Relaxed surfaces of ZnTi4N2 (R-3m)

Miller indices refer to the conventional cell with roughly a = 3.0 Å, c = 34.0 Å. A slab's termination, or an adsorbate's site, needn't be the most stable one. Unless it was free, the lattice is the bulk crystal's, which may come from another functional.

A (10-17) slab (10 N, 20 Ti and 5 Zn atoms, net moment 3.2 μB), relaxed in r2SCAN:
35
Lattice="2.9912 0 0 -1.4956 12.9407 0 0 0 24.3818" pbc="T T F"
Ti 1.496 9.285 7.433
N 0 10.649 7.439
Ti 1.496 1.813 7.542
N 0 3.197 7.614
Zn 0 6.968 7.794
Ti 1.496 12.031 7.793
Ti 1.496 4.581 7.965
Ti 0 10.419 9.593
Ti 0 2.917 9.763
N 1.496 11.856 9.819
Ti 1.496 0.378 10.007
N 1.496 4.363 9.981
Zn 1.496 8.098 9.967
Ti 0 5.763 10.234
Ti 1.496 11.647 11.857
N 1.496 0.119 12.093
Ti 1.496 4.128 12.055
Zn 0 9.311 12.191
Ti 0 1.552 12.327
N 0 5.562 12.288
Ti 1.496 6.974 12.524
Ti 0 12.859 14.148
N 0 1.317 14.401
Ti 0 5.303 14.375
Zn 1.496 10.524 14.414
Ti 1.496 2.764 14.619
N 1.496 6.765 14.563
Ti 0 8.203 14.789
Ti 0 1.1 16.417
Ti 1.496 6.591 16.589
Zn 0 11.653 16.588
N 1.496 2.484 16.767
Ti 0 3.867 16.84
N 0 7.973 16.943
Ti 1.496 9.336 16.949

A (0001) slab (2 N, 4 Ti and 1 Zn atoms, net moment 1.4 μB), relaxed in r2SCAN with the first 2 atoms held:
7
Lattice="2.9912 0 0 -1.4956 2.5905 0 0 0 23.9514" pbc="T T F"
N 1.496 0.863 10.679
Ti 0 0 11.857
Zn 0 0 7.413
Ti 0 1.727 9.521
Ti 0 1.727 14.29
N 1.496 0.863 15.455
Ti 0 0 16.609

A (1 0 -1 10) slab (20 N, 40 Ti and 10 Zn atoms, net moment 9 μB), relaxed in r2SCAN:
70
Lattice="2.9912 0 0 0 28.6697 0 0 0 25.0388" pbc="T T F"
Zn 0 0.524 7.868
N 0 25.321 7.931
N 0 10.631 7.996
Ti 1.496 23.911 8.009
Ti 1.496 12.03 8.091
Ti 1.496 26.731 8.135
Ti 1.496 9.242 8.152
N 1.496 19.647 8.45
Ti 0 21.074 8.571
N 1.496 5.164 8.653
Ti 0 18.288 8.704
Ti 0 3.823 8.824
Ti 0 6.597 8.802
Zn 1.496 16.011 9.488
Zn 1.496 1.706 9.754
N 1.496 12.232 10.111
Ti 0 13.693 10.098
Ti 0 25.249 10.093
Ti 0 10.757 10.151
N 1.496 26.698 10.186
Ti 0 28.118 10.32
Ti 1.496 19.758 10.602
N 0 21.229 10.573
Ti 1.496 22.715 10.569
Ti 1.496 5.27 10.822
N 0 6.746 10.82
Ti 1.496 8.234 10.772
Zn 0 17.527 11.435
Zn 0 3.054 11.632
Ti 1.496 12.365 12.173
N 0 13.818 12.157
Ti 1.496 15.264 12.18
Ti 1.496 26.662 12.265
Ti 1.496 0.857 12.438
N 0 28.101 12.37
Ti 0 21.28 12.6
N 1.496 22.706 12.668
Ti 0 24.145 12.773
Ti 0 6.873 12.858
N 1.496 8.319 12.882
Ti 0 9.772 12.865
Zn 1.496 19.083 13.406
Zn 1.496 4.61 13.604
N 1.496 15.391 14.218
Ti 0 16.867 14.217
Ti 0 13.903 14.267
Ti 0 2.379 14.437
N 1.496 0.908 14.466
Ti 0 28.092 14.47
Ti 1.496 22.689 14.719
Ti 1.496 8.444 14.941
N 0 9.905 14.928
Ti 1.496 11.38 14.888
N 0 24.109 14.853
Ti 1.496 25.557 14.945
Zn 0 20.431 15.284
Zn 0 6.126 15.551
Ti 1.496 15.54 16.237
Ti 1.496 18.314 16.215
Ti 1.496 3.85 16.335
N 0 16.973 16.385
Ti 1.496 1.064 16.468
N 0 2.491 16.589
Ti 0 10.107 16.948
Ti 0 12.895 16.887
Ti 0 24.076 16.903
N 1.496 11.506 17.043
Ti 0 26.896 17.029
N 1.496 25.486 17.107
Zn 1.496 21.613 17.171

A (1 0 -1 10) slab (10 N, 20 Ti and 5 Zn atoms, net moment 3.8 μB), relaxed in r2SCAN with the first 11 atoms held:
35
Lattice="2.9912 0 0 0 14.3349 0 0 0 24.4121" pbc="T T F"
Ti 1.496 8.279 10.838
Ti 1.496 5.39 10.855
N 0 6.818 10.859
Zn 0 3.121 11.486
Ti 1.496 0.852 12.116
Ti 1.496 12.298 12.133
N 0 13.758 12.112
Ti 0 6.95 12.923
N 1.496 8.379 12.927
Ti 0 9.839 12.906
Zn 1.496 4.681 13.553
Zn 0 0.12 7.57
N 0 10.673 7.923
Ti 1.496 12.085 8.024
Ti 1.496 9.287 8.103
N 1.496 5.222 8.684
Ti 0 6.663 8.827
Ti 0 3.885 8.862
Zn 1.496 1.557 9.38
Ti 0 10.735 10.091
N 1.496 12.197 10.063
Ti 0 13.628 10.087
N 1.496 0.976 14.17
Ti 0 2.424 14.166
Ti 0 13.841 14.227
Ti 1.496 11.399 14.939
Ti 1.496 8.502 14.982
N 0 9.944 14.971
Zn 0 6.223 15.615
Ti 1.496 3.91 16.122
Ti 1.496 1.147 16.202
N 0 2.569 16.336
Ti 0 12.903 16.92
Ti 0 10.122 16.997
N 1.496 11.526 17.092

A (1 0 -1 13) slab (12 N, 24 Ti and 6 Zn atoms, net moment 6.5 μB), relaxed in r2SCAN:
42
Lattice="2.9912 0 0 -1.4956 16.0292 0 0 0 25.8085" pbc="T T F"
Ti 0 6.724 7.425
N 1.496 5.325 7.479
Ti 0 3.959 7.793
Ti 1.496 1.309 8.719
Zn 0 11.064 8.71
N 1.496 15.894 8.771
Ti 0 14.582 9.136
Ti 1.496 8.635 9.278
N 0 7.186 9.409
Ti 1.496 5.718 9.611
Zn 1.496 12.561 10.354
Ti 0 3.214 10.456
N 1.496 1.731 10.684
Ti 0 0.261 10.902
N 1.496 8.926 11.339
Ti 0 10.358 11.262
Ti 0 7.48 11.468
Zn 0 14.2 12.035
Ti 1.496 5.005 12.384
N 0 3.551 12.523
Ti 1.496 2.115 12.675
Ti 1.496 12.1 13.134
N 0 10.664 13.286
Ti 1.496 9.21 13.424
Zn 0 0.015 13.774
Ti 0 6.735 14.341
Ti 0 3.857 14.546
N 1.496 5.289 14.469
Ti 0 13.954 14.907
N 1.496 12.484 15.124
Ti 0 11.001 15.352
Zn 1.496 1.654 15.454
Ti 1.496 8.497 16.198
N 0 7.03 16.4
Ti 1.496 5.58 16.53
Ti 1.496 15.662 16.673
N 0 14.35 17.037
Zn 0 3.152 17.099
Ti 1.496 12.907 17.089
Ti 0 10.256 18.016
N 1.496 8.891 18.329
Ti 0 7.491 18.383

A (1 0 -1 22) slab (16 N, 32 Ti and 8 Zn atoms, net moment 8.2 μB), relaxed in r2SCAN with the first 23 atoms held:
56
Lattice="2.9912 0 0 0 22.1767 0 0 0 27.9712" pbc="T T F"
N 0 1.241 11.984
N 1.496 14.292 12.072
Ti 1.496 22.07 12.547
Ti 0 12.965 12.602
Zn 0 8.876 12.696
Ti 0 4.787 12.791
Ti 1.496 17.859 12.845
N 1.496 3.46 13.32
N 0 16.511 13.409
Ti 0 2.113 13.884
Ti 1.496 15.184 13.938
Zn 1.496 11.095 14.033
Ti 1.496 7.006 14.128
Ti 0 20.078 14.182
N 0 5.679 14.657
N 1.496 18.73 14.746
Ti 1.496 4.332 15.22
Ti 0 17.403 15.275
Zn 0 13.314 15.37
Ti 1.496 0.12 15.519
Ti 0 9.225 15.464
N 1.496 7.898 15.993
N 0 20.949 16.082
Ti 0 18.073 7.52
Zn 0 0.222 7.556
N 1.496 16.739 7.962
Ti 0 15.525 8.634
Zn 1.496 2.305 8.774
Ti 1.496 20.343 8.783
N 0 19.011 9.322
Ti 1.496 17.669 9.91
Ti 0 0.397 10.118
Zn 0 4.39 10.054
Ti 1.496 13.374 10.248
N 1.496 21.22 10.65
N 0 11.995 10.65
Ti 0 19.871 11.205
Ti 1.496 10.838 11.35
Zn 1.496 6.589 11.383
Ti 1.496 2.588 11.456
Ti 0 15.641 11.478
Zn 1.496 15.328 16.53
Ti 0 6.557 16.587
Ti 1.496 19.61 16.615
Ti 1.496 11.372 16.735
Ti 0 2.329 16.856
N 1.496 0.989 17.404
N 0 10.2 17.41
Ti 1.496 8.821 17.82
Ti 0 21.847 17.959
Ti 1.496 4.541 18.148
N 0 3.202 18.722
Ti 1.496 1.875 19.274
Ti 0 6.684 19.428
N 1.496 5.474 20.099
Ti 0 4.138 20.526

A (1 0 -1 25) slab (18 N, 36 Ti and 9 Zn atoms, net moment 9.9 μB), relaxed in r2SCAN with the first 31 atoms held:
63
Lattice="2.9912 0 0 -1.4956 24.4324 0 0 0 28.6219" pbc="T T F"
N 0 9.903 11.591
Zn 0 17.566 11.885
N 1.496 0.796 12.178
Ti 1.496 8.589 12.227
Ti 0 13.488 12.203
Ti 1.496 4.4 12.755
N 1.496 12.192 12.804
Ti 1.496 23.933 12.78
Zn 1.496 19.855 13.098
N 0 3.085 13.392
Ti 0 10.878 13.44
Ti 1.496 15.777 13.416
Ti 1.496 1.789 13.993
Ti 0 6.688 13.968
N 0 14.481 14.017
Zn 0 22.144 14.311
N 1.496 5.374 14.605
Ti 0 18.066 14.629
Ti 1.496 13.166 14.653
Ti 0 4.078 15.206
Ti 1.496 8.977 15.182
N 1.496 16.77 15.23
Zn 0 0 15.524
N 0 7.663 15.818
Ti 1.496 20.355 15.842
Ti 0 15.455 15.867
Ti 1.496 6.367 16.419
Ti 0 11.266 16.395
N 0 19.059 16.443
Zn 1.496 2.289 16.737
N 1.496 9.951 17.031
Ti 0 4.305 7.447
N 1.496 2.994 7.945
Ti 1.496 6.632 8.573
Ti 0 1.823 8.681
N 0 5.337 9.197
Ti 1.496 4.031 9.845
Ti 0 8.905 9.767
N 1.496 7.618 10.392
Ti 0 24.208 10.405
Zn 1.496 15.456 10.849
N 1.496 22.854 10.887
Ti 0 6.31 11.012
Ti 1.496 11.212 10.985
Ti 0 2.103 11.513
Ti 0 21.73 11.64
Ti 0 22.559 16.991
Ti 1.496 17.747 17.112
Ti 0 8.623 17.633
Ti 1.496 13.531 17.615
N 1.496 21.427 17.736
Zn 0 4.642 17.916
Ti 0 20.075 18.218
N 0 12.217 18.252
Ti 1.496 10.912 18.849
Ti 0 15.81 18.783
Zn 1.496 6.795 19.084
N 1.496 14.499 19.439
Ti 1.496 18.026 19.939
Ti 0 13.206 20.061
Zn 0 8.934 20.185
N 0 16.859 20.686
Ti 1.496 15.558 21.181

A (1 0 -1 16) slab (14 N, 28 Ti and 7 Zn atoms, net moment 4.9 μB), relaxed in r2SCAN:
49
Lattice="2.9912 0 0 0 17.9389 0 0 0 25.6456" pbc="T T F"
Ti 0 5.961 7.382
N 1.496 4.57 7.596
Ti 0 16.695 7.729
N 1.496 15.281 7.918
Ti 0 3.239 8.05
Zn 0 10.385 8.193
Ti 0 14.012 8.39
Ti 1.496 8.057 9.012
Ti 1.496 0.852 9.266
N 0 6.632 9.304
N 0 17.358 9.637
Ti 1.496 5.202 9.666
Zn 1.496 12.051 9.669
Ti 1.496 15.936 9.979
Ti 0 2.88 10.839
Ti 0 9.981 10.812
N 1.496 8.57 11.035
N 1.496 1.439 11.227
Zn 0 13.92 11.237
Ti 0 7.153 11.311
Ti 0 0.022 11.583
Ti 1.496 11.899 12.473
Ti 1.496 4.879 12.561
N 0 10.504 12.793
Zn 1.496 15.944 12.823
N 0 3.444 12.853
Ti 1.496 9.07 13.085
Ti 1.496 2.05 13.173
Ti 0 13.926 14.062
Ti 0 6.796 14.334
Zn 0 0.029 14.409
N 1.496 12.51 14.419
N 1.496 5.379 14.61
Ti 0 3.967 14.833
Ti 0 11.069 14.807
Ti 1.496 15.952 15.667
Zn 1.496 1.898 15.976
Ti 1.496 8.746 15.979
N 0 14.529 16.009
N 0 7.317 16.341
Ti 1.496 13.097 16.379
Ti 1.496 5.891 16.633
Ti 0 17.876 17.256
Zn 0 3.564 17.453
Ti 0 10.71 17.596
N 1.496 16.606 17.728
Ti 0 15.193 17.916
N 1.496 9.379 18.05
Ti 0 7.988 18.264

A (1 0 -1 13) slab (12 N, 24 Ti and 6 Zn atoms, net moment 4.4 μB), relaxed in r2SCAN with the first 16 atoms held:
42
Lattice="2.9912 0 0 -1.4956 16.0292 0 0 0 25.2529" pbc="T T F"
Ti 1.496 12.812 10.506
Zn 0 3.628 11.048
Ti 0 10.474 11.591
N 1.496 9.028 11.799
Ti 1.496 1.46 11.966
Ti 0 7.611 11.98
N 0 0.043 12.147
Ti 0 14.626 12.355
Zn 1.496 5.442 12.898
Ti 1.496 12.288 13.44
N 0 10.842 13.648
Ti 0 3.274 13.815
Ti 1.496 9.425 13.829
N 1.496 1.857 13.996
Ti 0 0.411 14.205
Zn 0 7.257 14.747
Zn 0 0.129 7.546
N 1.496 5.373 8.007
Ti 0 6.802 7.983
Ti 0 4.057 8.347
Ti 0 13.871 8.294
N 1.496 12.456 8.365
Ti 0 11.087 8.708
Zn 1.496 1.809 9.16
Ti 1.496 8.689 9.767
N 0 7.233 9.965
Ti 1.496 5.8 10.126
Ti 1.496 15.679 10.151
N 0 14.254 10.307
Ti 0 14.121 15.257
N 1.496 12.675 15.473
Ti 1.496 5.082 15.661
Ti 0 11.243 15.673
N 0 3.649 15.821
Ti 1.496 2.202 16.019
Zn 1.496 9.033 16.614
Ti 1.496 15.886 17.059
Ti 0 6.795 17.408
N 0 14.527 17.384
Ti 1.496 13.122 17.461
Ti 0 4.063 17.804
N 1.496 5.478 17.787

A (1 0 -1 19) slab (14 N, 28 Ti and 7 Zn atoms, net moment 6.9 μB), relaxed in r2SCAN with the first 21 atoms held:
49
Lattice="2.9912 0 0 -1.4956 20.0024 0 0 0 26.9127" pbc="T T F"
Ti 0 2.578 11.242
N 1.496 1.196 11.714
Ti 1.496 11.667 11.796
Zn 1.496 15.753 11.974
N 0 10.307 12.235
Ti 1.496 19.839 12.153
Ti 1.496 4.703 12.723
Ti 1.496 8.925 12.707
N 0 3.321 13.196
Ti 0 13.791 13.278
Zn 0 17.878 13.456
Ti 1.496 1.962 13.635
N 1.496 12.432 13.717
Ti 0 6.828 14.205
Ti 0 11.05 14.189
N 1.496 5.446 14.678
Ti 1.496 15.916 14.759
Zn 0 0 14.938
Ti 0 4.086 15.117
N 0 14.557 15.199
Ti 1.496 13.175 15.671
Ti 0 5.262 7.43
Zn 0 9.579 7.749
N 1.496 3.902 7.783
Ti 0 2.648 8.375
Ti 1.496 7.444 8.838
Zn 1.496 11.57 9.086
N 0 6.08 9.289
Ti 1.496 0.404 9.833
Ti 1.496 4.702 9.789
N 1.496 19.003 10.141
Ti 0 9.584 10.314
Zn 0 13.546 10.49
N 1.496 8.199 10.757
Ti 0 17.802 10.763
Ti 0 6.818 11.222
Ti 1.496 8.936 15.694
Zn 1.496 1.935 16.233
N 0 7.555 16.163
Ti 0 17.971 16.173
Ti 1.496 6.192 16.606
N 1.496 16.755 16.766
Ti 0 11.066 17.119
Ti 0 15.35 17.08
N 1.496 9.696 17.6
Ti 0 8.347 18.088
Ti 1.496 13.117 18.536
N 0 11.869 19.121
Ti 1.496 10.497 19.467

A (1 1 -2 21) slab (20 N, 40 Ti and 10 Zn atoms, net moment 4.2 μB), relaxed in r2SCAN:
70
Lattice="5.181 0 0 -0.8635 15.5091 0 0 0 25.3819" pbc="T T F"
Ti 0.148 6.689 7.494
Ti 2.707 0.183 7.667
N 1.099 5.058 7.719
N 2.808 13.987 7.863
Zn 4.491 9.291 8.021
Ti 1.829 3.206 8.087
Ti 3.53 12.162 8.219
Ti 2.7 5.828 8.616
Zn 1.829 8.543 8.644
Ti -0.77 14.758 8.742
N 3.478 3.966 8.792
N 0.011 12.895 8.93
Ti 4.318 2.122 9.149
Ti 0.836 11.074 9.288
Ti 0.01 4.788 9.474
Ti 1.746 13.747 9.654
N 0.896 2.963 9.867
Zn 4.393 7.443 9.965
N 2.599 11.898 9.99
Ti 1.756 1.092 10.165
Ti 3.44 10.05 10.34
Ti 2.582 3.824 10.731
Ti 4.313 12.758 10.885
N 3.473 1.975 11.002
Zn 1.667 6.418 11.065
N 0.006 10.883 11.125
Ti 4.33 0.094 11.281
Ti 0.862 9.024 11.416
Ti 0.036 2.818 11.739
Ti 1.753 11.736 11.899
N 0.867 0.964 12.086
Zn 4.351 5.458 12.054
N 2.585 9.864 12.206
Ti 0.856 14.601 12.37
Ti 3.44 8.022 12.518
Ti 2.604 1.795 12.864
Ti 4.325 10.725 13.012
N 2.596 15.462 13.176
Zn 1.693 4.359 13.328
N -0.004 8.852 13.296
Ti 3.428 13.59 13.483
Ti 0.828 6.998 13.643
Ti 0.002 0.792 13.966
Ti 1.715 9.722 14.1
Zn 4.377 3.398 14.317
N -0.006 14.443 14.257
N 2.572 7.841 14.38
Ti 0.868 12.568 14.497
Ti 3.462 5.993 14.651
Ti 1.741 15.276 15.042
Ti 4.289 8.724 15.217
Zn 1.651 2.373 15.417
N 2.582 13.428 15.392
N -0.032 6.854 15.514
Ti 3.435 11.578 15.728
Ti 0.853 5.029 15.908
Ti 4.345 14.252 16.094
Ti 1.726 7.695 16.233
N -0.011 12.431 16.452
N 2.566 5.85 16.59
Ti 0.77 10.568 16.64
Zn 4.215 1.274 16.738
Ti 3.345 3.988 16.766
Ti 1.651 13.164 17.163
Ti 4.216 6.611 17.295
Zn 1.554 0.525 17.361
N 2.373 11.338 17.519
N -0.235 4.759 17.663
Ti 3.337 9.633 17.715
Ti 0.715 3.128 17.888

A (10-11) slab (16 N, 32 Ti and 8 Zn atoms, net moment 9.7 μB), relaxed in r2SCAN:
56
Lattice="2.9912 0 0 0 22.9497 0 0 0 25.0326" pbc="T T F"
Zn 0 0.264 7.752
Ti 1.496 2.487 7.888
Ti 0 18.3 7.851
Ti 1.496 7.383 7.959
Ti 0 13.333 8.432
N 1.496 19.552 8.386
N 0 3.671 8.526
N 0 8.559 8.625
N 1.496 14.614 8.84
Ti 0 20.736 9.156
Ti 1.496 4.852 9.372
Ti 1.496 9.629 9.54
Ti 0 15.942 9.506
Zn 1.496 0.165 9.882
Ti 0 2.546 10.33
Ti 1.496 18.522 10.288
Ti 0 7.3 10.411
Zn 0 11.67 10.476
Ti 1.496 13.872 10.81
N 0 19.798 11.003
N 1.496 3.749 11.14
N 1.496 8.482 11.269
N 0 15.124 11.456
Ti 1.496 21.022 11.72
Ti 0 4.922 12.005
Ti 0 9.602 12.146
Zn 0 0.391 12.199
Ti 1.496 16.367 12.167
Zn 1.496 11.863 12.833
Ti 1.496 2.653 12.887
Ti 0 18.837 12.865
Ti 1.496 7.333 13.028
Ti 0 14.182 13.312
N 1.496 20.08 13.576
N 0 3.773 13.764
N 0 8.505 13.893
N 1.496 15.407 14.03
Ti 0 21.333 14.223
Zn 1.496 0.584 14.556
Ti 1.496 4.954 14.622
Ti 1.496 9.709 14.703
Ti 0 16.683 14.745
Zn 0 12.09 15.151
Ti 0 2.625 15.492
Ti 1.496 19.263 15.527
Ti 0 7.402 15.66
Ti 1.496 14.468 15.876
N 0 20.591 16.193
N 1.496 3.695 16.408
N 1.496 8.584 16.507
N 0 15.652 16.646
Ti 1.496 21.871 16.601
Ti 0 4.872 17.073
Ti 0 9.768 17.144
Ti 1.496 16.904 17.181
Zn 1.496 11.99 17.28

A (1 0 -1 22) slab (16 N, 32 Ti and 8 Zn atoms, net moment 5.8 μB), relaxed in r2SCAN with the first 22 atoms held:
56
Lattice="2.9912 0 0 0 22.1767 0 0 0 25.2981" pbc="T T F"
N 1.496 21.199 10.647
N 0 12.073 10.736
Ti 0 19.851 11.211
Ti 1.496 10.746 11.265
Zn 1.496 6.657 11.36
Ti 1.496 2.568 11.454
Ti 0 15.64 11.509
N 0 1.241 11.984
N 1.496 14.292 12.072
Ti 1.496 22.07 12.547
Ti 0 12.965 12.602
Zn 0 8.876 12.696
Ti 0 4.787 12.791
Ti 1.496 17.859 12.845
N 1.496 3.46 13.32
N 0 16.511 13.409
Ti 0 2.113 13.884
Ti 1.496 15.184 13.938
Zn 1.496 11.095 14.033
Ti 1.496 7.006 14.128
Ti 0 20.078 14.182
N 0 5.679 14.657
Zn 0 0.155 7.539
Ti 0 18.027 7.522
Ti 1.496 8.812 7.636
N 0 7.458 8.039
N 1.496 16.688 7.954
Ti 0 15.451 8.604
Zn 1.496 2.211 8.664
Ti 1.496 6.301 8.735
Ti 1.496 20.303 8.786
Ti 0 11.195 8.881
N 0 18.972 9.329
N 1.496 9.859 9.399
Zn 0 4.174 9.819
Ti 0 8.516 9.935
Ti 1.496 17.623 9.908
Ti 0 0.391 10.108
Ti 1.496 13.443 10.21
N 1.496 18.729 14.758
Ti 1.496 4.307 15.177
Ti 0 17.381 15.297
Zn 0 13.367 15.416
Ti 1.496 0.14 15.486
Ti 0 9.222 15.477
N 1.496 7.875 15.995
N 0 20.963 16.058
Ti 0 6.536 16.516
Zn 1.496 15.358 16.56
Ti 1.496 19.636 16.606
Ti 1.496 11.401 16.727
Ti 0 2.321 16.788
N 1.496 1.088 17.446
N 0 10.23 17.397
Ti 1.496 8.869 17.785
Ti 0 21.937 17.859

A (1 0 -1 19) slab (14 N, 28 Ti and 7 Zn atoms, net moment 4.3 μB), relaxed in r2SCAN:
49
Lattice="2.9912 0 0 -1.4956 20.0024 0 0 0 25.057" pbc="T T F"
Ti 0 2.217 7.371
N 1.496 0.847 7.722
Ti 1.496 11.878 7.961
N 0 10.5 8.232
Ti 1.496 19.654 8.335
Zn 1.496 16.31 8.513
Ti 1.496 4.506 8.665
Ti 1.496 9.191 8.737
N 0 3.155 9.175
Ti 0 14.038 9.5
Ti 1.496 1.783 9.679
N 1.496 12.63 9.857
Zn 0 17.984 9.905
Ti 0 6.807 10.053
Ti 0 11.224 10.274
N 1.496 5.385 10.495
Ti 0 4.021 11.025
Ti 1.496 16.034 11.183
Zn 1.496 19.962 11.203
Ti 1.496 8.958 11.53
N 0 14.648 11.501
Ti 1.496 13.248 11.853
N 0 7.536 11.957
Ti 1.496 6.159 12.392
Zn 1.496 2.125 12.528
Ti 0 18.093 12.665
N 1.496 16.716 13.1
Ti 0 11.004 13.204
Ti 0 15.294 13.527
N 1.496 9.604 13.555
Zn 0 4.29 13.854
Ti 0 8.218 13.874
Ti 0 0.229 14.032
N 0 18.867 14.562
Ti 1.496 13.028 14.783
Ti 1.496 17.445 15.004
Zn 1.496 6.268 15.152
N 0 11.622 15.2
Ti 1.496 2.467 15.378
Ti 1.496 10.214 15.557
N 0 1.095 15.882
Ti 0 15.061 16.32
Ti 0 19.746 16.392
Zn 0 7.942 16.544
Ti 0 4.598 16.722
N 1.496 13.752 16.825
Ti 0 12.374 17.096
N 1.496 3.403 17.335
Ti 0 2.033 17.686

A (10-14) slab (20 N, 40 Ti and 10 Zn atoms, net moment 5.5 μB), relaxed in r2SCAN:
70
Lattice="2.9912 0 0 0 23.9045 0 0 0 27.0998" pbc="T T F"
Zn 0 0.327 7.576
Ti 1.496 2.533 7.562
N 0 3.857 7.839
Ti 1.496 14.172 7.863
N 0 15.509 8.059
Ti 1.496 5.106 8.5
Ti 1.496 16.825 8.635
Ti 0 7.775 8.781
Ti 0 19.502 8.782
N 1.496 9.107 9.123
N 1.496 20.841 9.067
Ti 0 22.176 9.562
Ti 0 10.396 9.716
Zn 1.496 0.731 9.791
Ti 0 3.134 9.899
Zn 1.496 12.677 10.026
Ti 0 14.985 10.156
N 1.496 4.492 10.438
N 1.496 16.351 10.615
Ti 0 5.887 10.926
Ti 0 17.759 11.043
Ti 1.496 20.286 11.139
Ti 1.496 8.42 11.176
N 0 21.692 11.559
N 0 9.795 11.673
Ti 1.496 23.031 12.037
Zn 0 1.499 12.194
Ti 1.496 11.111 12.216
Ti 1.496 3.869 12.384
Zn 0 13.46 12.479
Ti 1.496 15.805 12.593
N 0 5.202 12.91
N 0 17.144 13.068
Ti 1.496 6.558 13.438
Ti 1.496 18.52 13.534
Ti 0 21.08 13.566
Ti 0 9.137 13.661
N 1.496 22.455 14.032
N 1.496 10.493 14.19
Ti 0 23.795 14.507
Zn 1.496 2.235 14.621
Ti 0 11.826 14.716
Ti 0 4.584 14.884
Zn 1.496 14.196 14.905
Ti 0 16.569 15.063
N 1.496 5.9 15.427
N 1.496 17.908 15.541
Ti 0 7.275 15.924
Ti 0 19.314 15.961
Ti 1.496 21.84 16.057
Ti 1.496 9.809 16.173
N 0 23.248 16.484
N 0 11.203 16.662
Ti 1.496 0.711 16.944
Zn 0 3.018 17.073
Ti 1.496 12.561 17.2
Zn 0 14.964 17.308
Ti 1.496 5.299 17.384
Ti 1.496 17.424 17.538
N 0 6.588 17.977
N 0 18.759 18.033
Ti 1.496 7.921 18.318
Ti 1.496 20.098 18.317
Ti 0 22.775 18.465
Ti 0 10.589 18.6
N 1.496 0.186 19.041
Ti 0 1.523 19.237
N 1.496 11.838 19.261
Ti 0 13.163 19.538
Zn 1.496 15.368 19.524

A (01-18) slab (10 N, 20 Ti and 5 Zn atoms, net moment 3.5 μB), relaxed in r2SCAN:
35
Lattice="2.9912 0 0 0 13.3659 0 0 0 25.5332" pbc="T T F"
N 0 3.178 7.435
Ti 1.496 9.404 8.13
Ti 0 1.476 8.272
Ti 1.496 3.85 8.402
Zn 1.496 6.627 8.623
Ti 0 11.891 8.642
N 0 9.999 9.381
N 1.496 2.077 9.525
Ti 0 8.134 10.263
Ti 1.496 0.154 10.418
Zn 0 5.317 10.466
Ti 1.496 10.524 10.741
Ti 0 2.61 10.859
N 1.496 8.617 11.607
N 0 0.771 11.771
Ti 1.496 6.714 12.416
Ti 0 12.215 12.592
Zn 1.496 3.994 12.767
Ti 0 9.139 12.941
Ti 1.496 1.274 13.117
N 0 7.217 13.762
N 1.496 12.736 13.927
Ti 0 5.378 14.674
Ti 1.496 10.83 14.793
Zn 0 2.671 15.067
Ti 1.496 7.834 15.116
Ti 0 13.219 15.27
N 1.496 5.911 16.008
N 0 11.355 16.152
Zn 1.496 1.361 16.91
Ti 0 9.462 16.891
Ti 1.496 4.138 17.132
Ti 0 6.512 17.261
Ti 1.496 11.949 17.404
N 0 4.809 18.098

A (10-11) slab (8 N, 16 Ti and 4 Zn atoms, net moment 4.1 μB), relaxed in r2SCAN with the first 10 atoms held:
28
Lattice="2.9912 0 0 -1.4956 11.4748 0 0 0 24.6934" pbc="T T F"
Ti 0 2.445 10.629
N 1.496 8.415 11.045
N 1.496 3.644 11.405
Ti 0 9.615 11.82
Ti 0 4.884 12.177
Zn 0 0.39 12.516
Ti 1.496 7.371 12.855
Ti 1.496 2.64 13.212
N 0 8.61 13.628
N 0 3.839 13.988
Zn 0 0.171 7.574
Ti 1.496 6.965 7.861
Ti 1.496 2.271 8.179
N 0 8.187 8.423
N 0 3.459 8.751
Ti 1.496 9.352 9.22
Ti 1.496 4.668 9.561
Zn 1.496 0.166 9.968
Ti 0 7.148 10.318
Ti 1.496 9.835 14.366
Ti 1.496 5.103 14.735
Zn 1.496 0.627 15.022
Ti 0 7.649 15.517
Ti 0 2.847 15.779
N 1.496 8.919 16.281
N 1.496 3.984 16.609
Ti 0 10.142 16.797
Ti 0 5.233 17.161

A (0 1 -1 20) slab (16 N, 32 Ti and 8 Zn atoms, net moment 2.2 μB), relaxed in r2SCAN:
56
Lattice="2.9912 0 0 0 20.7165 0 0 0 25.8424" pbc="T T F"
Ti 0 6.206 7.483
N 0 8.139 7.614
Ti 0 10.065 7.643
Zn 1.496 0.828 8.258
Ti 0 16.956 8.434
N 0 15.064 8.532
Ti 0 13.055 8.557
Ti 1.496 3.872 8.805
N 1.496 5.947 8.851
Ti 1.496 8.029 8.995
Zn 0 19.682 9.336
Ti 1.496 10.882 9.902
N 1.496 12.966 9.918
Ti 1.496 15.045 9.879
Ti 0 1.71 10.239
N 0 3.768 10.229
Ti 0 5.831 10.316
Zn 1.496 17.721 10.67
Ti 0 8.786 11.366
N 0 10.852 11.398
Ti 0 12.897 11.351
Ti 1.496 20.284 11.614
N 1.496 1.635 11.673
Ti 1.496 3.697 11.719
Zn 0 15.516 12.19
Ti 1.496 6.62 12.716
N 1.496 8.698 12.805
Ti 1.496 10.753 12.826
Ti 0 18.125 13.016
N 0 20.18 13.038
Ti 0 1.542 13.126
Zn 1.496 13.362 13.652
Ti 0 4.466 14.123
N 0 6.527 14.17
Ti 0 8.595 14.228
N 1.496 18.026 14.445
Ti 1.496 15.982 14.492
Ti 1.496 20.093 14.477
Zn 0 11.157 15.173
Ti 1.496 2.331 15.526
N 1.496 4.394 15.613
Ti 1.496 6.453 15.603
N 0 15.913 15.925
Ti 0 17.997 15.941
Ti 0 13.834 15.963
Zn 1.496 9.196 16.507
Ti 0 0.133 16.848
N 0 2.216 16.992
Ti 0 4.29 17.037
N 1.496 13.815 17.31
Ti 1.496 15.824 17.285
Ti 1.496 11.923 17.409
Zn 0 7.334 17.584
N 1.496 0.023 18.229
Ti 1.496 18.814 18.199
Ti 1.496 1.956 18.359
